Relaxed structures: K(110) on La2O3(0001) (A-type sesquioxide structure)

The metal film is strained to fit the substrate, and the learned potential PET-MAD placed it. DFT then relaxed the substrate's upper half and the film's two nearest planes, with the rest of the film rigid.

The interface (24 K, 36 La and 54 O atoms), relaxed in r2SCAN+rVV10:
114
Lattice="-1.9643 10.207 0 -11.786 0 0 0 0 35.4455" pbc="T T F"
O -11.78 2.272 5.5
O -7.852 2.272 5.5
O -3.923 2.272 5.5
O -9.816 5.675 5.5
O -5.888 5.675 5.5
O -1.959 5.675 5.5
O -11.78 9.077 5.5
O -7.852 9.077 5.5
O -3.923 9.077 5.5
La -9.804 1.147 6.103
La -5.875 1.147 6.103
La -1.947 1.147 6.103
La -11.768 4.549 6.103
La -7.84 4.549 6.103
La -3.911 4.549 6.103
La -9.804 7.951 6.103
La -5.875 7.951 6.103
La -1.947 7.951 6.103
O -9.841 3.388 7.606
O -5.912 3.388 7.606
O -1.983 3.388 7.606
O -11.805 6.79 7.606
O -7.876 6.79 7.606
O -3.948 6.79 7.606
O -9.841 10.193 7.606
O -5.912 10.193 7.606
O -1.983 10.193 7.606
La -11.782 2.271 9.084
La -7.853 2.271 9.084
La -3.925 2.271 9.084
La -9.818 5.673 9.084
La -5.889 5.673 9.084
La -1.96 5.673 9.084
La -11.782 9.076 9.084
La -7.853 9.076 9.084
La -3.925 9.076 9.084
O -9.822 1.134 9.743
O -5.893 1.134 9.743
O -1.964 1.134 9.743
O -11.786 4.536 9.743
O -7.857 4.536 9.743
O -3.929 4.536 9.743
O -9.822 7.939 9.743
O -5.893 7.939 9.743
O -1.964 7.939 9.743
O -11.792 2.246 11.546
O -3.914 2.277 11.505
O -9.834 5.678 11.508
O -1.958 5.655 11.521
O -7.841 9.079 11.504
O -3.945 9.054 11.533
O -7.868 2.279 11.55
O -5.871 5.672 11.553
O -11.791 9.08 11.568
La -9.82 1.144 12.19
La -5.879 1.143 12.175
La -1.986 1.109 12.19
La -11.776 4.523 12.183
La -3.908 4.522 12.187
La -7.875 4.568 12.179
La -9.791 7.945 12.178
La -5.915 7.938 12.189
La -1.975 7.919 12.187
O -9.846 3.468 13.615
O -7.88 6.823 13.566
O -9.742 10.197 13.645
O -3.98 0.077 13.678
O -5.828 3.374 13.695
O -1.966 3.361 13.748
O -11.805 6.758 13.725
O -3.83 6.778 13.729
O -2.075 10.134 13.709
La -7.866 2.305 15.092
La -9.848 5.657 15.141
La -5.867 5.661 15.127
La -11.746 9.051 15.139
La -7.857 9.12 15.149
La -11.852 2.212 15.177
La -3.96 2.256 15.242
La -3.877 9.012 15.205
La -1.936 5.646 15.26
O -9.821 1.132 15.571
O -7.854 4.577 15.663
O -5.911 7.919 15.661
O -9.78 7.928 15.752
O -2.011 1.059 15.909
O -5.97 1.167 15.889
O -11.757 4.455 15.89
O -3.934 4.545 15.901
O -1.88 7.931 15.925
K -2.477 0.578 18.715
K -6.921 1.221 18.744
K -11.257 3.921 18.691
K -4.085 4.758 18.745
K -8.008 7.003 18.66
K -12.947 8.117 18.759
K -8.107 4.039 22.326
K -4.885 7.526 22.296
K -11.344 0.695 22.365
K -4.038 2.123 22.536
K -12.605 5.524 22.527
K -9.334 8.873 22.481
K -7.446 1.34 26.173
K -11.702 3.041 26.173
K -4.172 4.742 26.173
K -8.428 6.443 26.173
K -12.684 8.144 26.173
K -5.154 9.845 26.173
K -11.211 0.489 29.922
K -3.681 2.19 29.922
K -7.937 3.891 29.922
K -12.193 5.592 29.922
K -4.663 7.293 29.922
K -8.919 8.995 29.922

The substrate's slab alone (36 La and 54 O atoms), relaxed in r2SCAN+rVV10:
90
Lattice="-1.9643 10.207 0 -11.786 0 0 0 0 35.4455" pbc="T T F"
O -11.78 2.272 5.5
O -7.852 2.272 5.5
O -3.923 2.272 5.5
O -9.816 5.675 5.5
O -5.888 5.675 5.5
O -1.959 5.675 5.5
O -11.78 9.077 5.5
O -7.852 9.077 5.5
O -3.923 9.077 5.5
La -9.804 1.147 6.103
La -5.875 1.147 6.103
La -1.947 1.147 6.103
La -11.768 4.549 6.103
La -7.84 4.549 6.103
La -3.911 4.549 6.103
La -9.804 7.951 6.103
La -5.875 7.951 6.103
La -1.947 7.951 6.103
O -9.841 3.388 7.606
O -5.912 3.388 7.606
O -1.983 3.388 7.606
O -11.805 6.79 7.606
O -7.876 6.79 7.606
O -3.948 6.79 7.606
O -9.841 10.193 7.606
O -5.912 10.193 7.606
O -1.983 10.193 7.606
La -11.782 2.271 9.084
La -7.853 2.271 9.084
La -3.925 2.271 9.084
La -9.818 5.673 9.084
La -5.889 5.673 9.084
La -1.96 5.673 9.084
La -11.782 9.076 9.084
La -7.853 9.076 9.084
La -3.925 9.076 9.084
O -9.822 1.134 9.743
O -5.893 1.134 9.743
O -1.964 1.134 9.743
O -11.786 4.536 9.743
O -7.857 4.536 9.743
O -3.929 4.536 9.743
O -9.822 7.939 9.743
O -5.893 7.939 9.743
O -1.964 7.939 9.743
O -11.782 2.266 11.528
O -7.856 2.271 11.527
O -3.924 2.271 11.521
O -9.824 5.673 11.521
O -5.893 5.675 11.533
O -1.959 5.669 11.521
O -11.788 9.081 11.529
O -7.854 9.074 11.521
O -3.935 9.067 11.526
La -9.815 1.14 12.187
La -5.887 1.135 12.183
La -1.964 1.131 12.183
La -11.784 4.535 12.184
La -7.863 4.54 12.184
La -3.924 4.539 12.183
La -9.823 7.941 12.183
La -5.899 7.943 12.187
La -1.965 7.938 12.183
O -7.838 0.001 13.663
O -3.932 0.013 13.657
O -9.819 3.415 13.651
O -5.884 3.4 13.67
O -1.952 3.398 13.663
O -11.783 6.824 13.665
O -7.878 6.812 13.657
O -3.901 6.774 13.668
O -1.995 10.187 13.665
La -11.793 2.282 15.166
La -7.848 2.261 15.17
La -3.926 2.262 15.171
La -9.817 5.673 15.165
La -5.881 5.659 15.167
La -1.972 5.676 15.169
La -11.791 9.059 15.17
La -7.863 9.07 15.166
La -3.918 9.084 15.168
O -9.825 1.133 15.742
O -5.887 7.934 15.742
O -5.886 1.13 15.779
O -1.958 1.141 15.775
O -11.783 4.544 15.765
O -7.853 4.531 15.77
O -3.926 4.529 15.779
O -9.827 7.943 15.783
O -1.969 7.938 15.782

The strained film alone (24 K atoms), relaxed in r2SCAN+rVV10:
24
Lattice="-1.9643 10.207 0 -11.786 0 0 0 0 35.4455" pbc="T T F"
K -2.719 0.213 18.643
K -8.03 6.969 18.627
K -7.168 1.365 18.749
K -11.258 3.606 18.656
K -3.984 4.831 18.748
K -12.578 8.23 18.754
K -11.387 0.677 22.379
K -8.111 4.061 22.364
K -4.86 7.491 22.353
K -4.013 2.15 22.498
K -12.541 5.554 22.493
K -9.273 8.932 22.482
K -7.446 1.34 26.173
K -11.702 3.041 26.173
K -4.172 4.742 26.173
K -8.428 6.443 26.173
K -12.684 8.144 26.173
K -5.154 9.845 26.173
K -11.211 0.489 29.922
K -3.681 2.19 29.922
K -7.937 3.891 29.922
K -12.193 5.592 29.922
K -4.663 7.293 29.922
K -8.919 8.995 29.922

The substrate's slab alone (36 La and 54 O atoms), relaxed in r2SCAN+rVV10:
90
Lattice="-1.9643 10.207 0 -11.786 0 0 0 0 35.4455" pbc="T T F"
O -11.78 2.272 5.5
O -7.852 2.272 5.5
O -3.923 2.272 5.5
O -9.816 5.675 5.5
O -5.888 5.675 5.5
O -1.959 5.675 5.5
O -11.78 9.077 5.5
O -7.852 9.077 5.5
O -3.923 9.077 5.5
La -9.804 1.147 6.103
La -5.875 1.147 6.103
La -1.947 1.147 6.103
La -11.768 4.549 6.103
La -7.84 4.549 6.103
La -3.911 4.549 6.103
La -9.804 7.951 6.103
La -5.875 7.951 6.103
La -1.947 7.951 6.103
O -9.841 3.388 7.606
O -5.912 3.388 7.606
O -1.983 3.388 7.606
O -11.805 6.79 7.606
O -7.876 6.79 7.606
O -3.948 6.79 7.606
O -9.841 10.193 7.606
O -5.912 10.193 7.606
O -1.983 10.193 7.606
La -11.782 2.271 9.084
La -7.853 2.271 9.084
La -3.925 2.271 9.084
La -9.818 5.673 9.084
La -5.889 5.673 9.084
La -1.96 5.673 9.084
La -11.782 9.076 9.084
La -7.853 9.076 9.084
La -3.925 9.076 9.084
O -9.822 1.134 9.743
O -5.893 1.134 9.743
O -1.964 1.134 9.743
O -11.786 4.536 9.743
O -7.857 4.536 9.743
O -3.929 4.536 9.743
O -9.822 7.939 9.743
O -5.893 7.939 9.743
O -1.964 7.939 9.743
O -11.786 2.268 11.527
O -7.857 2.268 11.527
O -3.929 2.268 11.527
O -9.822 5.671 11.527
O -5.893 5.671 11.527
O -1.964 5.671 11.527
O -11.786 9.073 11.527
O -7.857 9.073 11.527
O -3.929 9.073 11.527
La -9.821 1.132 12.184
La -5.892 1.132 12.184
La -1.963 1.132 12.184
La -11.785 4.534 12.184
La -7.856 4.534 12.184
La -3.928 4.534 12.184
La -9.821 7.937 12.184
La -5.892 7.937 12.184
La -1.963 7.937 12.184
O -7.862 0.007 13.665
O -3.934 0.007 13.665
O -0.005 0.007 13.665
O -9.827 3.409 13.665
O -5.898 3.409 13.665
O -1.969 3.409 13.665
O -11.791 6.812 13.665
O -7.862 6.812 13.665
O -3.934 6.812 13.665
La -11.788 2.256 15.169
La -7.859 2.256 15.169
La -3.93 2.256 15.169
La -9.823 5.658 15.169
La -5.895 5.658 15.169
La -1.966 5.658 15.169
La -11.788 9.061 15.169
La -7.859 9.061 15.169
La -3.93 9.061 15.169
O -9.825 1.128 15.774
O -5.896 1.128 15.774
O -1.968 1.128 15.774
O -11.789 4.53 15.774
O -7.86 4.53 15.774
O -3.932 4.53 15.774
O -9.825 7.933 15.774
O -5.896 7.933 15.774
O -1.968 7.933 15.774

The strained film alone (24 K atoms), relaxed in r2SCAN+rVV10:
24
Lattice="-1.9643 10.207 0 -11.786 0 0 0 0 35.4455" pbc="T T F"
K -7.34 1.292 18.007
K -11.597 2.993 18.007
K -4.067 4.694 18.007
K -8.323 6.396 18.007
K -12.579 8.097 18.007
K -5.049 9.798 18.007
K -11.105 0.448 21.87
K -3.575 2.149 21.87
K -7.831 3.85 21.87
K -12.087 5.551 21.87
K -4.557 7.252 21.87
K -8.813 8.953 21.87
K -7.341 1.296 25.561
K -11.598 2.997 25.561
K -4.068 4.698 25.561
K -8.324 6.399 25.561
K -12.58 8.101 25.561
K -5.05 9.802 25.561
K -11.106 0.445 29.31
K -3.576 2.146 29.31
K -7.833 3.848 29.31
K -12.089 5.549 29.31
K -4.559 7.25 29.31
K -8.815 8.951 29.31
